Relaxed structures from a DFT study of Ru on Sc's site in ScAl7N8 (Cm)

They can include metastable forms and reference structures, such as a clean host or a free molecule. Learned potentials proposed many of the starting structures, and made any amorphous part.

A periodic cell (Al28N32RuSc3, charge +3, net moment 2 μB), relaxed in HSE06:
64
Lattice="-5.0116 6.3218 5.4805 5.0116 6.3218 -5.4805 -5.0257 6.3218 -5.484" pbc="T T T"
Al 0.057 11.081 -8.154
N -0.622 9.519 -7.448
Al -2.504 9.499 -7.342
Al -2.457 12.643 -7.301
N -0.53 12.643 -7.285
Ru -5.023 6.322 -5.481
N -3.15 6.321 -5.48
Al 0.002 6.322 -5.468
N 1.95 6.321 -5.467
Al -4.94 9.53 -5.518
N -3.022 9.489 -5.475
Sc -0.029 9.496 -5.491
N 2.057 9.459 -5.473
N -2.975 12.643 -5.485
Al -4.941 15.757 -5.518
N -3.022 15.797 -5.475
N -5.544 7.848 -4.59
N -5.543 17.439 -4.59
N -0.62 7.806 -4.519
Al 2.464 7.894 -4.55
Al -2.476 7.954 -4.501
N -5.596 10.926 -4.5
Al -2.47 11.1 -4.529
N -0.581 11.165 -4.454
Al -2.47 14.186 -4.529
N -5.596 14.36 -4.5
N -3.078 4.727 -2.721
Al 0.023 4.779 -2.746
N 1.947 4.76 -2.747
Al -4.954 7.884 -2.673
N -3.078 7.916 -2.721
Al 0.023 7.864 -2.746
N 1.947 7.883 -2.746
Al -4.988 11.026 -2.74
Al 0.07 11.007 -2.738
N -3.066 11.062 -2.713
N -3.066 14.225 -2.713
Al -4.988 14.26 -2.74
N -5.634 9.445 -1.967
N -0.61 6.322 -1.924
Al -7.516 9.466 -1.861
Al -7.46 12.643 -1.911
Al -2.438 3.152 -1.817
N -0.52 3.172 -1.828
Al -2.488 6.321 -1.833
Al -2.439 9.491 -1.817
N -0.52 9.471 -1.828
N -5.567 12.643 -1.827
Al -2.603 12.643 -1.819
N -0.558 12.643 -1.752
N -3.005 6.322 0.022
Sc -0.017 6.321 0.016
Sc -5.041 9.469 -0.01
N -2.954 9.506 0.007
Al -4.959 6.321 0.057
Al -2.456 4.711 0.935
Al -2.456 7.931 0.935
Al -2.548 11.071 0.931
N -5.593 7.799 1.026
Al -7.487 11.011 0.979
N -5.631 11.158 0.961
Al -4.942 7.957 2.742
N -3.065 4.747 2.758
N -3.065 7.896 2.758

A periodic cell (Al28N32RuSc3, charge +2, net moment 1 μB), relaxed in HSE06:
64
Lattice="-5.0116 6.3218 5.4805 5.0116 6.3218 -5.4805 -5.0257 6.3218 -5.484" pbc="T T T"
Al 0.044 11.072 -8.174
N -0.629 9.514 -7.439
Al -2.512 9.495 -7.333
Al -2.461 12.644 -7.298
N -0.535 12.644 -7.294
Al -2.512 15.793 -7.333
N -3.139 6.322 -5.475
Al 0.011 6.322 -5.462
N 1.974 6.322 -5.457
Al -4.952 9.514 -5.503
N -3.026 9.489 -5.47
Sc -0.04 9.496 -5.48
N 2.046 9.468 -5.471
N -2.979 12.644 -5.479
Al -4.952 15.773 -5.502
N -3.026 15.799 -5.47
Ru 4.95 6.322 -5.434
N -5.558 7.898 -4.579
N -5.557 17.391 -4.578
N -0.623 7.804 -4.514
Al -2.496 7.915 -4.516
Al 2.487 7.909 -4.54
N -5.603 10.937 -4.497
Al -2.476 11.093 -4.524
N -0.589 11.167 -4.45
Al -2.476 14.195 -4.524
N -5.603 14.351 -4.498
N -3.084 4.729 -2.719
Al 0.016 4.772 -2.745
N 1.939 4.76 -2.737
Al -4.968 7.895 -2.694
N -3.084 7.916 -2.719
Al 0.017 7.872 -2.745
N 1.939 7.884 -2.737
Al -4.996 11.036 -2.734
Al 0.057 11.048 -2.716
N -3.079 11.059 -2.71
N -3.079 14.229 -2.71
Al -4.996 14.253 -2.733
N -5.64 9.452 -1.959
N -0.619 6.322 -1.926
Al -7.485 12.644 -1.854
Al -2.444 3.156 -1.816
N -0.524 3.169 -1.826
Al -2.501 6.322 -1.83
Al -2.443 9.488 -1.816
N -0.523 9.475 -1.826
N -5.572 12.644 -1.818
Al -2.559 12.644 -1.823
N -0.594 12.645 -1.781
N -3.022 6.322 0.025
Sc -0.022 6.322 0.013
Sc -5.051 9.47 0.001
N -2.965 9.499 0.009
Al -4.975 6.322 0.055
Al -2.465 4.717 0.945
Al -2.465 7.927 0.945
Al -2.526 11.057 0.941
N -5.6 7.799 1.03
Al -7.508 11.051 0.964
N -5.635 11.162 0.966
N -3.069 4.749 2.765
Al -4.955 7.919 2.765
N -3.069 7.895 2.765

A periodic cell (Al28N32RuSc3, charge +1), relaxed in HSE06:
64
Lattice="-5.0116 6.3218 5.4805 5.0116 6.3218 -5.4805 -5.0257 6.3218 -5.484" pbc="T T T"
Al 0.045 11.066 -8.196
N -0.631 9.509 -7.431
Al -2.516 9.494 -7.33
Al -2.455 12.644 -7.302
N -0.53 12.644 -7.295
Al -2.515 15.794 -7.33
N -3.104 6.322 -5.471
Al 0.028 6.322 -5.456
N 2.008 6.322 -5.462
Ru 4.897 6.322 -5.477
Al -4.961 9.492 -5.477
N -3.029 9.488 -5.469
Sc -0.04 9.489 -5.479
N 2.04 9.475 -5.475
N -2.973 12.644 -5.478
Al -4.961 15.796 -5.476
N -3.028 15.8 -5.469
N -0.615 7.802 -4.508
N -5.578 7.93 -4.535
Al -2.506 7.888 -4.534
Al 2.524 7.921 -4.534
N -5.606 10.947 -4.498
Al -2.476 11.085 -4.529
N -0.589 11.162 -4.462
Al -2.476 14.203 -4.529
N -5.606 14.341 -4.498
N -5.578 17.358 -4.534
N -3.076 4.73 -2.716
Al 0.015 4.768 -2.739
N 1.933 4.759 -2.732
Al -4.966 7.9 -2.716
N -3.076 7.915 -2.716
Al 0.015 7.876 -2.74
N 1.933 7.885 -2.732
Al -5.003 11.037 -2.732
N -3.086 11.055 -2.716
Al 0.051 11.058 -2.719
N -3.086 14.233 -2.716
Al -5.003 14.251 -2.731
N -5.642 9.457 -1.951
N -0.62 6.322 -1.922
Al -2.444 3.158 -1.818
N -0.524 3.163 -1.819
Al -2.503 6.322 -1.832
Al -2.443 9.486 -1.818
N -0.523 9.481 -1.819
Al -7.493 12.644 -1.82
N -5.567 12.644 -1.813
Al -2.539 12.644 -1.841
N -0.601 12.644 -1.848
Al -4.982 6.322 0.046
N -3.026 6.322 0.025
Sc -0.015 6.322 0.013
Sc -5.051 9.478 0.001
N -2.971 9.49 0.005
Al -2.467 4.72 0.947
Al -2.467 7.924 0.947
Al -2.487 11.045 0.946
Al -7.517 11.078 0.947
N -5.6 7.805 1.019
N -5.626 11.164 0.973
N -3.07 4.75 2.764
Al -4.96 7.908 2.762
N -3.069 7.894 2.764

A periodic cell (Al28N32RuSc3, net moment 1 μB), relaxed in HSE06:
64
Lattice="-5.0116 6.3218 5.4805 5.0116 6.3218 -5.4805 -5.0257 6.3218 -5.484" pbc="T T T"
Al 0.052 11.07 -8.197
N -0.616 9.495 -7.417
Al -2.502 9.49 -7.329
Al -2.436 12.643 -7.302
N -0.518 12.643 -7.278
Al 0.042 6.321 -5.461
N 2.036 6.321 -5.477
Al -4.961 9.45 -5.46
N -3.02 9.48 -5.471
Sc -0.003 9.468 -5.483
N 2.073 9.465 -5.478
Sc -5.017 12.643 -5.474
N -2.95 12.643 -5.476
Al -4.961 15.836 -5.46
N -3.02 15.806 -5.471
N -0.605 7.798 -4.506
N -5.564 7.947 -4.468
Al -2.51 7.865 -4.547
Al 2.581 7.91 -4.525
N -5.584 10.95 -4.508
Al -2.453 11.073 -4.539
N -0.566 11.137 -4.498
Al -2.454 14.214 -4.538
N -5.585 14.336 -4.508
N -5.564 17.338 -4.468
N -3.059 4.729 -2.713
Al 0.026 4.765 -2.74
N 1.94 4.761 -2.726
Al -4.96 7.895 -2.717
N -3.059 7.913 -2.714
Al 0.025 7.877 -2.741
N 1.939 7.881 -2.726
Al -4.989 11.034 -2.739
N -3.076 11.046 -2.73
Al 0.066 11.067 -2.741
N -3.076 14.24 -2.728
Al -4.989 14.252 -2.74
N -0.604 12.643 -2.006
N -0.606 6.321 -1.919
N -5.628 9.469 -1.936
Al -2.498 12.643 -1.871
Al -2.423 3.157 -1.824
N -0.506 3.157 -1.824
Al -2.49 6.321 -1.835
Al -7.514 9.474 -1.849
Al -2.424 9.486 -1.825
N -0.507 9.485 -1.824
Al -7.487 12.643 -1.821
N -5.547 12.643 -1.824
Ru -0.137 12.643 -0.075
Al -4.968 6.322 0.043
N -3.009 6.321 0.024
Sc -5.014 9.497 -0.003
N -2.939 9.499 0.002
N -8.087 12.643 -0.018
Al -2.442 4.715 0.938
Al -2.443 7.927 0.937
Al -7.522 11.099 0.934
N -5.578 7.827 0.983
Al -2.43 11.054 0.955
N -5.617 11.166 0.975
N -3.048 4.745 2.747
Al -4.945 7.898 2.739
N -3.048 7.898 2.746

A periodic cell (Al28N32RuSc3, charge -1, net moment 4 μB), relaxed in HSE06:
64
Lattice="-5.0116 6.3218 5.4805 5.0116 6.3218 -5.4805 -5.0257 6.3218 -5.484" pbc="T T T"
Al 0.01 11.065 -8.242
N -0.637 9.489 -7.417
Al -2.52 9.485 -7.324
Al -2.444 12.643 -7.3
N -0.53 12.643 -7.289
Al -2.519 15.801 -7.324
N 1.908 6.321 -5.464
Al -4.996 9.436 -5.457
N -3.033 9.484 -5.462
Sc -0.005 9.485 -5.486
N 2.057 9.475 -5.481
N -2.961 12.643 -5.472
N -3.033 15.802 -5.462
Al -4.996 15.851 -5.457
N -2.774 6.321 -5.45
Al -0.029 6.322 -5.449
N -0.573 7.836 -4.48
Al -2.459 7.9 -4.52
Al 2.564 7.883 -4.549
N -5.619 7.988 -4.491
N -5.604 10.967 -4.512
Al -2.469 11.076 -4.529
N -0.582 11.146 -4.493
Al -2.469 14.21 -4.529
N -5.604 14.32 -4.512
N -5.619 17.298 -4.491
Al -5.002 7.9 -2.761
N -3.084 4.727 -2.717
Al 0.034 4.758 -2.727
N 1.938 4.761 -2.716
N -3.084 7.916 -2.717
Al 0.034 7.885 -2.727
N 1.939 7.882 -2.716
Al -5.002 11.032 -2.747
N -3.099 11.037 -2.727
Al 0.019 11.089 -2.711
N -3.099 14.25 -2.726
Al -5.002 14.254 -2.747
N -0.714 12.643 -1.999
N -0.628 6.321 -1.929
N -5.648 9.475 -1.936
N -5.538 12.643 -1.851
Al -2.444 3.161 -1.822
N -0.529 3.164 -1.826
Al -2.515 6.321 -1.842
Al -2.444 9.482 -1.822
N -0.529 9.478 -1.826
Al -7.461 12.643 -1.821
Al -2.56 12.643 -1.824
Ru -9.855 12.643 -0.153
Al -4.987 6.321 0.037
N -3.029 6.322 0.021
Sc -0.005 6.322 0.002
Sc -5.016 9.48 -0.006
N -2.954 9.489 -0.001
Al -2.46 4.716 0.943
Al -2.46 7.927 0.943
Al -2.448 11.082 0.931
N -5.594 7.819 0.987
Al -7.471 11.065 0.961
N -5.585 11.129 1
N -3.075 4.754 2.755
Al -4.993 7.875 2.769
N -3.075 7.889 2.755

A periodic cell (Al28N32RuSc3, charge -2, net moment 3 μB), relaxed in HSE06:
64
Lattice="-5.0116 6.3218 5.4805 5.0116 6.3218 -5.4805 -5.0257 6.3218 -5.484" pbc="T T T"
Al 0.001 11.076 -8.259
N -0.632 9.49 -7.416
Al -2.515 9.486 -7.332
Al -2.445 12.643 -7.298
N -0.534 12.643 -7.27
Al -0.144 6.321 -5.464
N 1.845 6.321 -5.467
Al -5.001 9.4 -5.456
N -3.031 9.496 -5.469
Sc -0.012 9.495 -5.482
N 2.045 9.476 -5.492
N -2.963 12.643 -5.469
N -3.031 15.791 -5.469
Al -5.001 15.887 -5.457
Al 2.536 7.868 -4.559
Al -2.484 7.888 -4.545
N -0.572 7.866 -4.464
N -5.665 7.993 -4.479
N -5.597 10.959 -4.528
Al -2.462 11.078 -4.523
N -0.578 11.151 -4.478
Al -2.462 14.208 -4.524
N -5.597 14.327 -4.528
N -5.665 17.293 -4.479
Al -5.01 7.889 -2.778
Al -4.997 11.027 -2.758
Al -4.997 14.259 -2.759
N -3.088 4.724 -2.72
Al 0.028 4.751 -2.723
N 1.928 4.764 -2.708
N -3.089 7.918 -2.72
Al 0.027 7.893 -2.723
N 1.928 7.878 -2.708
N -3.095 11.039 -2.727
Al 0.014 11.115 -2.671
N -3.095 14.248 -2.727
N -0.695 12.643 -1.95
Al -2.522 6.321 -1.852
N -0.635 6.322 -1.928
Al -7.527 9.479 -1.851
N -5.645 9.474 -1.935
Al -7.463 12.643 -1.854
N -5.528 12.643 -1.912
Al -2.443 3.158 -1.827
N -0.531 3.163 -1.819
Al -2.445 9.485 -1.827
N -0.532 9.48 -1.819
Al -2.532 12.643 -1.798
N -3.022 6.322 0.018
Sc -0.007 6.322 0
Sc -5.024 9.47 -0.002
N -2.967 9.489 -0.011
Ru -9.702 12.643 -0.029
N -7.568 12.643 -0.023
Al -4.983 6.322 0.053
Al -2.455 4.705 0.934
Al -2.455 7.938 0.934
Al -7.495 11.077 0.936
Al -2.475 11.097 0.922
N -5.59 7.814 1.003
N -5.583 11.098 1.016
N -3.075 4.743 2.735
N -3.075 7.9 2.735
Al -4.998 7.85 2.809

A periodic cell (Al28N32RuSc3, charge -3, net moment 2 μB), relaxed in HSE06:
64
Lattice="-5.0116 6.3218 5.4805 5.0116 6.3218 -5.4805 -5.0257 6.3218 -5.484" pbc="T T T"
Al 0.006 11.098 -8.294
N -0.633 9.501 -7.434
Al -2.514 9.493 -7.339
Al -2.449 12.644 -7.293
N -0.535 12.643 -7.267
Al -2.515 15.796 -7.336
Ru -4.411 6.341 -5.483
Al -0.256 6.319 -5.467
N 1.789 6.321 -5.469
Al -4.988 9.342 -5.46
N -3.012 9.522 -5.471
Sc -0.038 9.504 -5.481
N 2.02 9.469 -5.494
N -2.967 12.645 -5.464
N -3.021 15.771 -5.469
Al -4.996 15.933 -5.458
Al 2.508 7.852 -4.567
Al -2.515 7.892 -4.541
N -5.704 7.953 -4.494
N -5.596 10.931 -4.546
Al -2.458 11.089 -4.516
N -0.575 11.164 -4.456
Al -2.458 14.201 -4.516
N -5.595 14.351 -4.547
N -5.694 17.337 -4.5
N -0.585 7.891 -4.444
Al -5.006 7.867 -2.813
Al -5.002 11.02 -2.774
Al -5 14.266 -2.774
N -3.082 4.713 -2.696
Al 0.024 4.739 -2.711
N 1.922 4.771 -2.705
N -3.081 7.932 -2.692
Al 0.021 7.903 -2.714
N 1.918 7.874 -2.702
N -3.101 11.038 -2.729
N -3.1 14.25 -2.729
Al 0.017 11.139 -2.633
N -5.533 12.644 -1.964
Al -2.521 6.322 -1.851
N -0.633 6.321 -1.921
N -5.646 9.465 -1.948
Al -7.48 12.643 -1.893
N -0.723 12.642 -1.894
Al -2.448 3.148 -1.816
N -0.535 3.152 -1.81
Al -2.446 9.496 -1.818
N -0.534 9.492 -1.811
Al -2.552 12.644 -1.779
N -7.392 12.633 -0.052
N -3.018 6.321 0.017
Sc -0.012 6.318 0.011
Sc -5.039 9.459 0
N -2.983 9.496 -0.013
Al -4.98 6.322 0.059
Al -2.454 4.688 0.919
Al -2.452 7.952 0.92
Al -7.516 11.065 0.944
Al -2.496 11.115 0.911
N -5.586 7.802 1.024
N -5.592 11.069 1.039
N -3.07 4.727 2.709
N -3.067 7.917 2.708
Al -4.991 7.825 2.855

A periodic cell (Al28N32RuSc3, charge +5), relaxed in HSE06:
64
Lattice="-5.0116 6.3218 5.4805 5.0116 6.3218 -5.4805 -5.0257 6.3218 -5.484" pbc="T T T"
Al 0.065 11.084 -8.104
N -0.623 9.523 -7.452
Al -2.498 9.501 -7.345
Al -2.465 12.643 -7.295
N -0.537 12.643 -7.279
Ru -4.986 6.321 -5.479
Al -0.016 6.322 -5.47
N 1.93 6.321 -5.467
N -3.023 9.489 -5.478
Sc -0.031 9.496 -5.497
N 2.063 9.453 -5.47
Al -4.927 9.572 -5.543
N -2.986 12.643 -5.486
Al -4.927 15.714 -5.544
N -3.023 15.798 -5.478
N -5.515 7.79 -4.63
N -5.515 17.496 -4.63
N -0.619 7.808 -4.518
Al 2.389 7.89 -4.547
Al -2.449 8.017 -4.462
N -5.596 10.915 -4.495
Al -2.47 11.116 -4.528
N -0.581 11.165 -4.456
Al -2.47 14.17 -4.528
N -5.595 14.371 -4.495
Al 0.082 10.958 -2.767
N -3.083 4.727 -2.719
Al 0.025 4.791 -2.741
N 1.951 4.759 -2.744
N -3.083 7.915 -2.718
Al 0.025 7.852 -2.741
N 1.952 7.883 -2.744
Al -4.984 11.016 -2.744
N -3.056 11.061 -2.712
N -3.056 14.226 -2.712
Al -4.984 14.27 -2.744
Al -4.947 7.881 -2.623
N -5.635 9.442 -1.972
Al -7.424 12.643 -1.992
N -0.609 6.322 -1.918
Al -7.51 9.464 -1.865
Al -2.439 3.143 -1.809
N -0.524 3.178 -1.829
Al -2.481 6.321 -1.828
Al -2.44 9.5 -1.809
N -0.525 9.465 -1.829
N -5.556 12.643 -1.835
Al -2.688 12.643 -1.817
N -0.515 12.643 -1.68
N -2.999 6.322 0.022
Sc -0.029 6.322 0.026
Sc -5.043 9.469 -0.017
N -2.949 9.512 0.01
N -8.219 12.643 -0.009
Al -4.951 6.321 0.065
Al -2.454 4.711 0.924
Al -2.454 7.932 0.924
Al -2.622 11.075 0.933
N -5.593 7.8 1.024
Al -7.46 10.947 1.018
N -5.63 11.157 0.963
Al -4.929 8.006 2.713
N -3.066 4.746 2.758
N -3.066 7.898 2.758

A periodic cell (Al28N32RuSc3, charge +4, net moment 1 μB), relaxed in HSE06:
64
Lattice="-5.0116 6.3218 5.4805 5.0116 6.3218 -5.4805 -5.0257 6.3218 -5.484" pbc="T T T"
Al 0.056 11.083 -8.127
N -0.622 9.522 -7.45
Al -2.5 9.497 -7.344
Al -2.462 12.643 -7.295
N -0.536 12.643 -7.283
Ru -5.005 6.321 -5.471
Al -0.008 6.322 -5.472
N 1.936 6.321 -5.462
N -3.018 9.488 -5.477
Sc -0.029 9.496 -5.493
N 2.066 9.453 -5.469
Al -4.931 9.553 -5.535
N -2.979 12.643 -5.484
Al -4.931 15.733 -5.535
N -3.018 15.799 -5.477
N -5.515 7.834 -4.634
N -5.515 17.452 -4.634
N -0.621 7.806 -4.519
Al 2.423 7.889 -4.545
Al -2.462 7.984 -4.477
N -5.594 10.923 -4.5
Al -2.469 11.109 -4.525
N -0.58 11.165 -4.454
Al -2.469 14.178 -4.525
N -5.594 14.363 -4.5
N -3.086 4.726 -2.719
Al 0.025 4.785 -2.744
N 1.949 4.759 -2.744
N -3.086 7.917 -2.719
Al 0.025 7.858 -2.744
N 1.95 7.883 -2.744
Al -4.985 11.025 -2.742
Al 0.079 10.992 -2.75
N -3.064 11.061 -2.712
N -3.064 14.225 -2.712
Al -4.985 14.262 -2.742
Al -4.956 7.882 -2.647
N -5.634 9.443 -1.97
N -0.612 6.322 -1.923
Al -7.512 9.467 -1.864
Al -7.449 12.643 -1.945
Al -2.438 3.143 -1.814
N -0.521 3.173 -1.833
Al -2.487 6.321 -1.829
Al -2.439 9.5 -1.814
N -0.522 9.47 -1.834
N -5.567 12.643 -1.83
Al -2.632 12.643 -1.813
N -0.57 12.643 -1.707
N -3.006 6.322 0.021
Sc -0.021 6.322 0.018
Sc -5.041 9.469 -0.013
N -2.946 9.512 0.011
N -8.193 12.643 -0.01
Al -4.957 6.321 0.062
Al -2.451 4.713 0.931
Al -2.451 7.93 0.931
Al -2.588 11.076 0.936
N -5.592 7.8 1.027
Al -7.474 10.98 1.003
N -5.632 11.159 0.962
Al -4.933 7.972 2.731
N -3.064 4.746 2.756
N -3.064 7.897 2.756

A periodic cell (Al28N32RuSc3, charge -5), relaxed in HSE06:
64
Lattice="-5.0116 6.3218 5.4805 5.0116 6.3218 -5.4805 -5.0257 6.3218 -5.484" pbc="T T T"
Al 0.018 11.137 -8.3
N -0.616 9.533 -7.416
Al -2.489 9.509 -7.343
Al -2.443 12.651 -7.275
N -0.532 12.654 -7.23
Al -0.317 6.333 -5.46
Al -4.942 9.273 -5.492
N -2.964 9.549 -5.465
N 2.006 9.464 -5.511
Sc -5.022 12.66 -5.463
N -2.946 15.744 -5.467
Al -4.929 16.062 -5.499
N 1.741 6.332 -5.448
Sc -0.057 9.53 -5.448
N -2.947 12.649 -5.443
Al -2.563 7.87 -4.572
Al 2.494 7.857 -4.567
N -5.565 10.92 -4.586
N -5.565 14.398 -4.585
N -5.727 7.972 -4.464
Al -2.423 11.103 -4.48
Al -2.421 14.195 -4.479
N -5.753 17.334 -4.456
N -0.585 7.912 -4.425
N -0.54 11.182 -4.391
Al -4.993 7.849 -2.816
Al -5.044 11.017 -2.789
Al -5.045 14.291 -2.79
N -3.077 4.723 -2.695
Al 0.006 4.742 -2.703
N 1.906 4.787 -2.685
N -3.079 7.933 -2.699
Al 0.011 7.919 -2.703
N 1.913 7.871 -2.69
N -3.15 11.03 -2.735
N -3.149 14.271 -2.734
Al 0.096 11.198 -2.451
N -5.541 12.653 -1.986
Al -2.513 6.329 -1.857
N -0.63 6.331 -1.91
Al -7.499 9.472 -1.864
N -5.626 9.451 -1.94
Al -7.59 12.651 -1.853
N -0.894 12.651 -1.899
Al -2.454 3.147 -1.827
N -0.549 3.169 -1.806
Al -2.457 9.511 -1.825
N -0.553 9.487 -1.808
Al -2.677 12.65 -1.779
Ru -9.51 12.622 -0.169
N -2.994 6.331 0.01
Sc -5.086 9.453 0.034
N -3.02 9.515 -0.032
N -7.326 12.664 -0.043
Al -4.958 6.329 0.115
Al -2.419 4.673 0.888
Al -2.421 7.993 0.89
Al -7.591 11.122 0.899
Al -2.537 11.122 0.916
N -5.55 7.795 1.094
N -5.602 11.077 1.054
N -2.997 4.691 2.656
N -3 7.968 2.66
Al -4.92 7.779 3.023

A periodic cell (Al28N32RuSc3, charge -4, net moment 1 μB), relaxed in HSE06:
64
Lattice="-5.0116 6.3218 5.4805 5.0116 6.3218 -5.4805 -5.0257 6.3218 -5.484" pbc="T T T"
Al 0.058 11.152 -8.334
N -0.614 9.511 -7.459
Al -2.494 9.506 -7.343
Al -2.45 12.652 -7.287
N -0.543 12.64 -7.25
Al -4.934 9.246 -5.477
N -2.971 9.55 -5.477
Sc -0.084 9.484 -5.491
N 1.983 9.455 -5.479
Sc -5.03 12.614 -5.457
N -2.961 12.662 -5.453
N -3.034 15.797 -5.462
Al -4.998 15.925 -5.457
Ru -4.437 6.404 -5.329
Al -2.608 7.828 -4.552
Al 2.459 7.846 -4.555
N -5.589 10.884 -4.564
N -5.592 14.346 -4.564
N -5.771 7.951 -4.467
Al -2.446 11.096 -4.519
N -0.565 11.165 -4.467
Al -2.449 14.227 -4.514
N -5.723 17.312 -4.501
N -0.62 7.873 -4.436
Al -4.953 7.807 -2.843
Al -4.989 10.998 -2.794
Al -4.981 14.274 -2.791
Al 0.01 4.737 -2.706
N 1.913 4.781 -2.7
Al -0.004 7.899 -2.709
N 1.895 7.879 -2.686
N -3.086 11.038 -2.733
Al 0.02 11.132 -2.662
N -3.082 14.254 -2.727
N -3.045 4.696 -2.636
N -3.043 7.961 -2.625
N -5.639 9.45 -1.957
N -5.503 12.639 -2.025
N -0.627 6.318 -1.899
N -0.706 12.631 -1.931
Al -7.455 12.66 -1.948
Al -2.439 3.138 -1.788
N -0.53 3.14 -1.805
Al -2.514 6.326 -1.829
Al -7.522 9.479 -1.846
Al -2.436 9.515 -1.798
N -0.526 9.506 -1.81
Al -2.536 12.642 -1.785
N -7.349 12.615 -0.173
N -3.014 6.316 0.037
Sc -5.056 9.479 -0.001
N -2.996 9.51 -0.002
Al -5.335 12.638 -0.008
N -3.228 12.64 -0.001
Al -4.975 6.329 0.061
Al -2.449 4.666 0.915
Al -2.45 7.961 0.905
Al -2.513 11.123 0.915
N -5.577 7.815 1.025
Al -7.585 11.153 0.959
N -5.618 11.079 1.052
N -3.072 4.732 2.708
N -3.05 7.931 2.689
Al -4.965 7.824 2.873

A periodic cell (Al28N32RuSc3, charge -1, net moment 2 μB), relaxed in HSE06:
64
Lattice="-5.0116 6.3218 5.4805 5.0116 6.3218 -5.4805 -5.0257 6.3218 -5.484" pbc="T T T"
Al 0.031 11.055 -8.21
N -0.628 9.482 -7.397
Al -2.512 9.488 -7.327
Al -2.44 12.643 -7.308
N -0.527 12.643 -7.282
Al 0.035 6.322 -5.459
N 2.025 6.321 -5.473
Al -4.977 9.457 -5.46
N -3.028 9.49 -5.47
Sc -0.007 9.467 -5.474
N 2.062 9.476 -5.485
Sc -5.013 12.644 -5.488
N -2.946 12.643 -5.477
Al -4.977 15.83 -5.46
N -3.028 15.797 -5.469
Al -2.52 7.867 -4.551
N -0.609 7.799 -4.501
Al 2.599 7.919 -4.532
N -5.596 10.982 -4.51
Al -2.456 11.073 -4.534
N -0.573 11.132 -4.502
Al -2.457 14.213 -4.535
N -5.596 14.305 -4.511
N -5.589 8.056 -4.44
N -5.589 17.23 -4.44
N -3.074 4.729 -2.715
Al 0.018 4.767 -2.741
N 1.931 4.761 -2.727
Al -4.981 7.91 -2.729
N -3.074 7.914 -2.715
Al 0.018 7.877 -2.741
N 1.931 7.881 -2.727
Al -5.005 11.039 -2.739
N -3.094 11.043 -2.73
Al 0.042 11.079 -2.717
Al -5.005 14.247 -2.74
N -3.094 14.243 -2.729
N -0.638 12.643 -2.051
N -0.626 6.322 -1.927
N -5.64 9.483 -1.916
Al -2.494 12.643 -1.868
Al -2.436 3.159 -1.828
N -0.523 3.172 -1.831
Al -2.509 6.321 -1.839
Al -7.524 9.477 -1.846
Al -2.437 9.483 -1.828
N -0.524 9.471 -1.831
Al -7.501 12.643 -1.809
N -5.555 12.643 -1.821
Ru -0.099 12.644 -0.056
Al -4.985 6.322 0.045
N -3.027 6.321 0.022
Sc -5.018 9.498 0.006
N -2.95 9.489 -0.005
N -8.032 12.643 -0.007
Al -2.453 4.72 0.941
Al -2.453 7.923 0.941
Al -2.412 11.045 0.949
Al -7.531 11.098 0.93
N -5.585 7.832 0.979
N -5.62 11.166 0.979
N -3.062 4.746 2.749
N -3.062 7.897 2.749
Al -4.97 7.886 2.763

A periodic cell (Al28N32RuSc3, charge +5), relaxed in DD-RSH-CAM:
64
Lattice="-5.0116 6.3218 5.4805 5.0116 6.3218 -5.4805 -5.0257 6.3218 -5.484" pbc="T T T"
Al 0.073 11.091 -8.103
N -0.619 9.53 -7.457
Al -2.491 9.508 -7.35
Al -2.458 12.643 -7.29
N -0.531 12.643 -7.273
Ru -4.99 6.322 -5.476
Al -0.05 6.321 -5.47
N 1.891 6.321 -5.467
N 2.058 9.443 -5.472
N -3.019 9.494 -5.48
Sc -0.034 9.5 -5.499
Al -4.919 9.569 -5.547
Sc -5.046 12.643 -5.46
N -2.978 12.643 -5.48
Al -4.919 15.718 -5.547
N -3.018 15.793 -5.48
N -5.514 7.777 -4.635
N -5.514 17.51 -4.635
N -0.629 7.813 -4.515
Al 2.376 7.88 -4.549
Al -2.456 8.029 -4.455
N -5.595 10.912 -4.506
Al -2.46 11.118 -4.524
Al -2.46 14.168 -4.524
N -5.595 14.374 -4.506
N -0.576 11.165 -4.445
Al -4.986 11.006 -2.756
Al 0.095 10.957 -2.761
Al -4.987 14.281 -2.756
N -3.079 4.724 -2.71
Al 0.022 4.794 -2.742
N 1.947 4.765 -2.745
Al 0.022 7.849 -2.742
N -3.079 7.919 -2.71
N 1.947 7.878 -2.745
N -3.061 11.062 -2.712
N -3.061 14.224 -2.712
Al -4.939 7.874 -2.623
N -5.63 9.435 -1.976
Al -7.423 12.643 -2.007
N -0.609 6.321 -1.918
Al -7.502 9.457 -1.869
Al -2.433 3.136 -1.805
N -0.52 3.177 -1.83
Al -2.478 6.321 -1.823
Al -2.433 9.507 -1.806
N -0.52 9.465 -1.83
N -5.558 12.643 -1.848
Al -2.715 12.643 -1.809
N -0.51 12.643 -1.662
N -2.997 6.321 0.028
Sc -5.046 9.465 -0.018
N -2.953 9.521 0.008
N -8.231 12.643 -0.009
Al -4.948 6.322 0.079
Al -2.449 4.7 0.917
Al -2.449 7.943 0.916
Al -2.636 11.085 0.931
N -5.587 7.8 1.035
Al -7.468 10.936 1.025
N -5.641 11.152 0.965
Al -4.917 8.007 2.72
N -3.057 4.739 2.753
N -3.057 7.903 2.753
